Relaxed structures: Pnma TlAgTe(100) on P63/mmc MoTe2(0001)

2 cells of TlAgTe(100) on 7 of MoTe2(0001), with [01-1] along [5-4-10]; the film is strained by +3.8% and −3.8% in the plane and +0.1% along its normal. The learned potential PET-MAD placed the film on the substrate, for up to three pairs of terminations. DFT then relaxed up to 6 Å on each side of the interface, with the rest of the substrate held and the rest of the film rigid, and the same atoms of each slab alone.

The interface (24 Ag, 28 Mo, 80 Te and 24 Tl atoms), relaxed in r2SCAN+rVV10:
156
Lattice="-1.7729 9.2123 0 -7.0916 -6.1415 0 0 0 67.2" pbc="T T F"
Te -7.097 -2.047 7.092
Te -3.551 -2.047 7.092
Te -5.324 1.024 7.092
Te -1.778 1.024 7.092
Te -7.097 4.094 7.092
Te -3.551 4.094 7.092
Te -1.778 7.165 7.092
Mo -7.099 -4.094 8.881
Mo -5.326 -1.023 8.881
Mo -1.78 -1.023 8.881
Mo -7.099 2.048 8.881
Mo -3.553 2.048 8.881
Mo -5.326 5.119 8.881
Mo -1.78 5.119 8.881
Te -7.098 -2.047 10.675
Te -3.552 -2.047 10.675
Te -5.325 1.023 10.675
Te -1.779 1.023 10.675
Te -7.098 4.094 10.675
Te -3.552 4.094 10.675
Te -1.779 7.165 10.675
Te -7.092 -4.094 14.153
Te -5.319 -1.024 14.153
Te -1.773 -1.024 14.153
Te -7.092 2.047 14.153
Te -3.546 2.047 14.153
Te -5.319 5.118 14.153
Te -1.773 5.118 14.153
Mo -7.092 -2.047 15.948
Mo -3.546 -2.047 15.948
Mo -5.319 1.024 15.948
Mo -1.773 1.024 15.948
Mo -7.092 4.094 15.948
Mo -3.546 4.094 15.948
Mo -1.773 7.165 15.948
Te -7.092 -4.094 17.744
Te -5.319 -1.024 17.744
Te -1.773 -1.024 17.744
Te -7.092 2.047 17.744
Te -3.546 2.047 17.744
Te -5.319 5.118 17.744
Te -1.773 5.118 17.744
Te -7.092 -2.047 21.273
Te -3.546 -2.047 21.273
Te -5.319 1.024 21.273
Te -1.773 1.024 21.273
Te -7.092 4.094 21.273
Te -3.546 4.094 21.273
Te -1.773 7.165 21.273
Mo -7.092 -4.094 23.068
Mo -5.319 -1.024 23.068
Mo -1.773 -1.024 23.068
Mo -7.092 2.047 23.068
Mo -3.546 2.047 23.068
Mo -5.319 5.118 23.068
Mo -1.773 5.118 23.068
Te -7.092 -2.047 24.863
Te -3.546 -2.047 24.863
Te -5.319 1.024 24.863
Te -1.773 1.024 24.863
Te -7.092 4.094 24.863
Te -3.546 4.094 24.863
Te -1.773 7.165 24.863
Te -1.753 -1.022 28.349
Te -7.082 2.04 28.345
Te -7.088 -4.093 28.351
Te -5.304 -1.015 28.355
Te -3.535 2.051 28.352
Te -5.308 5.102 28.351
Te -1.759 5.113 28.362
Mo -7.071 -2.053 30.149
Mo -3.525 -2.057 30.129
Mo -1.771 1.026 30.148
Mo -7.098 4.077 30.136
Mo -1.754 7.164 30.148
Mo -5.307 1.044 30.151
Mo -3.532 4.083 30.155
Te -7.082 -4.103 31.942
Te -5.278 -1.011 31.913
Te -1.764 -1.026 31.927
Te -5.331 5.106 31.916
Te -1.749 5.115 31.943
Te -7.085 2.049 31.958
Te -3.532 2.049 31.966
Tl -6.638 -1.968 34.909
Tl -3.761 6.05 34.897
Te -5.413 1.314 35.725
Te -0.92 -0.067 35.766
Ag -3.591 -0.711 36.194
Ag -8.088 0.843 36.228
Te -4.52 -3.247 37.076
Ag -4.661 3.617 37.078
Te -1.917 4.437 37.128
Ag -7.303 -4.065 37.382
Tl -3.045 1.249 38.582
Tl -7.361 2.744 38.602
Tl -6.118 -0.684 38.755
Tl -3.458 7.049 38.778
Ag -4.543 -3.272 40.11
Ag -1.883 4.405 40.11
Te -7.27 -3.987 40.314
Te -4.611 3.69 40.314
Te -3.725 -0.918 41.408
Te -8.157 0.618 41.408
Ag -0.995 -0.201 41.611
Ag -5.428 1.334 41.611
Tl -2.576 2.395 42.965
Tl -7.008 3.93 42.965
Tl -6.523 -1.848 43.125
Tl -3.864 5.829 43.125
Ag -3.67 -0.786 44.48
Ag -8.103 0.75 44.48
Te -0.941 -0.069 44.681
Te -5.373 1.466 44.681
Te -4.487 -3.14 45.776
Te -1.827 4.537 45.776
Ag -7.216 -3.857 45.979
Ag -4.557 3.82 45.979
Tl -2.978 1.225 47.335
Tl -7.411 2.76 47.335
Tl -6.122 -0.674 47.491
Tl -3.462 7.003 47.491
Ag -4.543 -3.272 48.845
Ag -1.883 4.405 48.845
Te -7.27 -3.987 49.049
Te -4.611 3.69 49.049
Te -3.725 -0.918 50.143
Te -8.157 0.618 50.143
Ag -0.995 -0.201 50.345
Ag -5.428 1.334 50.345
Tl -2.576 2.395 51.7
Tl -7.008 3.93 51.7
Tl -6.523 -1.848 51.86
Tl -3.864 5.829 51.86
Ag -3.67 -0.786 53.215
Ag -8.103 0.75 53.215
Te -0.941 -0.069 53.416
Te -5.373 1.466 53.416
Te -4.487 -3.14 54.511
Te -1.827 4.537 54.511
Ag -7.216 -3.857 54.714
Ag -4.557 3.82 54.714
Tl -2.973 1.231 56.037
Tl -7.406 2.767 56.037
Tl -6.121 -0.705 56.176
Tl -3.462 6.972 56.176
Ag -4.477 -3.094 57.555
Ag -1.818 4.583 57.555
Te -7.239 -3.902 57.802
Te -4.579 3.775 57.802
Ag -1.032 -0.356 58.507
Ag -5.464 1.18 58.507
Te -3.69 -0.859 59.042
Te -8.122 0.677 59.042
Tl -2.614 2.268 60.082
Tl -7.046 3.803 60.082

The strained slab of Pnma TlAgTe(100) alone (24 Ag, 24 Te and 24 Tl atoms), relaxed in r2SCAN+rVV10:
72
Lattice="-1.7729 9.2123 0 -7.0916 -6.1415 0 0 0 38.4" pbc="T T F"
Tl -6.485 -1.736 6.605
Tl -3.826 5.941 6.605
Te -0.998 -0.223 7.616
Te -5.43 1.312 7.616
Ag -3.67 -0.771 8.087
Ag -8.102 0.764 8.087
Te -4.557 -3.334 8.826
Te -1.897 4.343 8.826
Ag -7.311 -4.119 9.076
Ag -4.651 3.558 9.076
Tl -3.005 1.146 10.432
Tl -7.438 2.682 10.432
Tl -6.149 -0.761 10.548
Tl -3.489 6.916 10.548
Ag -4.56 -3.334 11.901
Ag -1.901 4.343 11.901
Te -7.287 -4.049 12.105
Te -4.628 3.628 12.105
Te -3.742 -0.98 13.199
Te -8.174 0.556 13.199
Ag -1.013 -0.264 13.401
Ag -5.445 1.272 13.401
Tl -2.593 2.333 14.755
Tl -7.026 3.868 14.755
Tl -6.54 -1.91 14.915
Tl -3.881 5.767 14.915
Ag -3.688 -0.848 16.271
Ag -8.12 0.688 16.271
Te -0.958 -0.131 16.471
Te -5.391 1.404 16.471
Te -4.504 -3.203 17.567
Te -1.845 4.474 17.567
Ag -7.234 -3.919 17.769
Ag -4.574 3.758 17.769
Tl -2.996 1.163 19.125
Tl -7.428 2.698 19.125
Tl -6.139 -0.736 19.282
Tl -3.48 6.941 19.282
Ag -4.56 -3.334 20.636
Ag -1.901 4.343 20.636
Te -7.287 -4.049 20.84
Te -4.628 3.628 20.84
Te -3.742 -0.98 21.933
Te -8.174 0.556 21.933
Ag -1.013 -0.264 22.136
Ag -5.445 1.272 22.136
Tl -2.593 2.333 23.49
Tl -7.026 3.868 23.49
Tl -6.54 -1.91 23.65
Tl -3.881 5.767 23.65
Ag -3.688 -0.848 25.006
Ag -8.12 0.688 25.006
Te -0.958 -0.131 25.206
Te -5.391 1.404 25.206
Te -4.504 -3.203 26.302
Te -1.845 4.474 26.302
Ag -7.234 -3.919 26.504
Ag -4.574 3.758 26.504
Tl -2.991 1.169 27.827
Tl -7.423 2.705 27.827
Tl -6.138 -0.767 27.967
Tl -3.479 6.91 27.967
Ag -4.494 -3.156 29.346
Ag -1.835 4.521 29.346
Te -7.256 -3.965 29.593
Te -4.596 3.712 29.593
Ag -1.049 -0.418 30.297
Ag -5.481 1.118 30.297
Te -3.707 -0.921 30.833
Te -8.139 0.614 30.833
Tl -2.631 2.206 31.872
Tl -7.063 3.741 31.872

The interface (24 Ag, 28 Mo, 80 Te and 24 Tl atoms), relaxed in r2SCAN+rVV10:
156
Lattice="-1.7729 9.2123 0 -7.0916 -6.1415 0 0 0 67.2" pbc="T T F"
Te -7.097 -2.047 6.822
Te -3.551 -2.047 6.822
Te -5.324 1.024 6.822
Te -1.778 1.024 6.822
Te -7.097 4.094 6.822
Te -3.551 4.094 6.822
Te -1.778 7.165 6.822
Mo -7.099 -4.094 8.612
Mo -5.326 -1.023 8.612
Mo -1.78 -1.023 8.612
Mo -7.099 2.048 8.612
Mo -3.553 2.048 8.612
Mo -5.326 5.119 8.612
Mo -1.78 5.119 8.612
Te -7.098 -2.047 10.405
Te -3.552 -2.047 10.405
Te -5.325 1.023 10.405
Te -1.779 1.023 10.405
Te -7.098 4.094 10.405
Te -3.552 4.094 10.405
Te -1.779 7.165 10.405
Te -7.092 -4.094 13.883
Te -5.319 -1.024 13.883
Te -1.773 -1.024 13.883
Te -7.092 2.047 13.883
Te -3.546 2.047 13.883
Te -5.319 5.118 13.883
Te -1.773 5.118 13.883
Mo -7.092 -2.047 15.679
Mo -3.546 -2.047 15.679
Mo -5.319 1.024 15.679
Mo -1.773 1.024 15.679
Mo -7.092 4.094 15.679
Mo -3.546 4.094 15.679
Mo -1.773 7.165 15.679
Te -7.092 -4.094 17.474
Te -5.319 -1.024 17.474
Te -1.773 -1.024 17.474
Te -7.092 2.047 17.474
Te -3.546 2.047 17.474
Te -5.319 5.118 17.474
Te -1.773 5.118 17.474
Te -7.092 -2.047 21.003
Te -3.546 -2.047 21.003
Te -5.319 1.024 21.003
Te -1.773 1.024 21.003
Te -7.092 4.094 21.003
Te -3.546 4.094 21.003
Te -1.773 7.165 21.003
Mo -7.092 -4.094 22.798
Mo -5.319 -1.024 22.798
Mo -1.773 -1.024 22.798
Mo -7.092 2.047 22.798
Mo -3.546 2.047 22.798
Mo -5.319 5.118 22.798
Mo -1.773 5.118 22.798
Te -7.092 -2.047 24.594
Te -3.546 -2.047 24.594
Te -5.319 1.024 24.594
Te -1.773 1.024 24.594
Te -7.092 4.094 24.594
Te -3.546 4.094 24.594
Te -1.773 7.165 24.594
Te -7.096 -4.096 28.101
Te -5.327 -1.023 28.092
Te -1.792 -1.024 28.095
Te -7.102 2.035 28.097
Te -3.55 2.042 28.107
Te -5.319 5.117 28.098
Te -1.787 5.109 28.089
Mo -7.101 -2.035 29.887
Mo -3.566 -2.048 29.892
Mo -5.326 1.01 29.896
Mo -1.774 1.015 29.898
Mo -7.087 4.087 29.885
Mo -3.548 4.094 29.898
Mo -1.802 7.147 29.881
Te -7.077 -4.084 31.664
Te -5.332 -1.026 31.701
Te -1.788 -1.038 31.691
Te -7.125 2.03 31.656
Te -3.548 2.043 31.684
Te -5.325 5.119 31.691
Te -1.78 5.116 31.7
Tl -1.47 1.046 34.649
Tl -5.637 2.663 34.691
Te -1.504 7.717 35.794
Te -4.256 -0.035 35.939
Ag -6.972 -0.637 36.193
Ag -4.184 7.09 36.197
Te -0.674 3.032 37.064
Te -5.065 4.642 37.111
Ag -3.424 2.289 37.314
Ag -7.809 3.838 37.264
Tl -1.781 -0.224 38.709
Tl -6.245 1.32 38.702
Tl -2.264 5.528 38.734
Tl -4.971 -2.158 38.767
Ag -0.703 2.951 40.148
Ag -5.135 4.487 40.148
Te -3.43 2.237 40.352
Te -7.862 3.772 40.352
Te -6.976 -0.836 41.446
Te -4.317 6.841 41.446
Ag -4.247 -0.12 41.648
Ag -1.588 7.557 41.648
Tl -1.395 0.941 43.002
Tl -5.828 2.477 43.002
Tl -5.342 -3.302 43.162
Tl -2.683 4.375 43.162
Ag -6.922 -0.704 44.518
Ag -4.263 6.973 44.518
Te -4.193 0.013 44.718
Te -1.533 7.69 44.718
Te -0.647 3.083 45.814
Te -5.079 4.618 45.814
Ag -3.376 2.367 46.016
Ag -7.809 3.902 46.016
Tl -1.798 -0.229 47.372
Tl -6.23 1.307 47.372
Tl -4.941 -2.128 47.529
Tl -2.282 5.549 47.529
Ag -0.703 2.951 48.883
Ag -5.135 4.487 48.883
Te -3.43 2.237 49.087
Te -7.862 3.772 49.087
Te -6.976 -0.836 50.181
Te -4.317 6.841 50.181
Ag -4.247 -0.12 50.383
Ag -1.588 7.557 50.383
Tl -1.395 0.941 51.737
Tl -5.828 2.477 51.737
Tl -5.342 -3.302 51.897
Tl -2.683 4.375 51.897
Ag -6.922 -0.704 53.253
Ag -4.263 6.973 53.253
Te -4.193 0.013 53.453
Te -1.533 7.69 53.453
Te -0.647 3.083 54.549
Te -5.079 4.618 54.549
Ag -3.376 2.367 54.751
Ag -7.809 3.902 54.751
Tl -1.791 -0.209 56.136
Tl -6.223 1.326 56.136
Tl -4.945 -2.171 56.151
Tl -2.286 5.506 56.151
Ag -0.708 2.942 57.608
Ag -5.14 4.477 57.608
Te -3.437 2.223 57.844
Te -7.87 3.759 57.844
Ag -4.283 -0.268 58.673
Ag -1.623 7.409 58.673
Te -6.986 -0.899 59.02
Te -4.327 6.778 59.02
Tl -5.403 -3.496 60.352
Tl -2.744 4.181 60.352

The strained slab of Pnma TlAgTe(100) alone (24 Ag, 24 Te and 24 Tl atoms), relaxed in r2SCAN+rVV10:
72
Lattice="-1.7729 9.2123 0 -7.0916 -6.1415 0 0 0 40.32" pbc="T T F"
Tl -1.355 1.067 7.272
Tl -5.788 2.602 7.272
Te -4.201 0.023 8.596
Te -1.541 7.699 8.596
Ag -2.463 -2.126 8.988
Ag -6.895 -0.591 8.988
Te -0.668 3.052 9.747
Te -5.1 4.588 9.747
Ag -3.403 2.32 9.984
Ag -7.835 3.855 9.984
Tl -1.802 -0.219 11.429
Tl -6.234 1.316 11.429
Tl -4.967 -2.192 11.459
Tl -2.308 5.485 11.459
Ag -0.716 2.921 12.858
Ag -5.149 4.456 12.858
Te -3.444 2.206 13.063
Te -7.876 3.742 13.063
Te -6.99 -0.866 14.156
Te -4.331 6.81 14.156
Ag -4.261 -0.15 14.359
Ag -1.602 7.527 14.359
Tl -1.409 0.911 15.713
Tl -5.841 2.446 15.713
Tl -5.356 -3.332 15.873
Tl -2.697 4.345 15.873
Ag -6.936 -0.734 17.229
Ag -4.276 6.943 17.229
Te -4.206 -0.018 17.429
Te -1.547 7.659 17.429
Te -0.66 3.052 18.524
Te -5.093 4.588 18.524
Ag -3.39 2.336 18.727
Ag -7.822 3.871 18.727
Tl -1.811 -0.259 20.083
Tl -6.244 1.276 20.083
Tl -4.955 -2.158 20.239
Tl -2.296 5.518 20.239
Ag -0.716 2.921 21.593
Ag -5.149 4.456 21.593
Te -3.444 2.206 21.797
Te -7.876 3.742 21.797
Te -6.99 -0.866 22.891
Te -4.331 6.81 22.891
Ag -4.261 -0.15 23.094
Ag -1.602 7.527 23.094
Tl -1.409 0.911 24.448
Tl -5.841 2.446 24.448
Tl -5.356 -3.332 24.608
Tl -2.697 4.345 24.608
Ag -6.936 -0.734 25.963
Ag -4.276 6.943 25.963
Te -4.206 -0.018 26.164
Te -1.547 7.659 26.164
Te -0.66 3.052 27.259
Te -5.093 4.588 27.259
Ag -3.39 2.336 27.462
Ag -7.822 3.871 27.462
Tl -1.805 -0.24 28.846
Tl -6.237 1.295 28.846
Tl -4.959 -2.201 28.862
Tl -2.3 5.476 28.862
Ag -0.721 2.912 30.319
Ag -5.154 4.447 30.319
Te -3.451 2.193 30.555
Te -7.884 3.728 30.555
Ag -4.296 -0.299 31.384
Ag -1.637 7.378 31.384
Te -7 -0.929 31.73
Te -4.341 6.747 31.73
Tl -5.417 -3.526 33.062
Tl -2.758 4.151 33.062
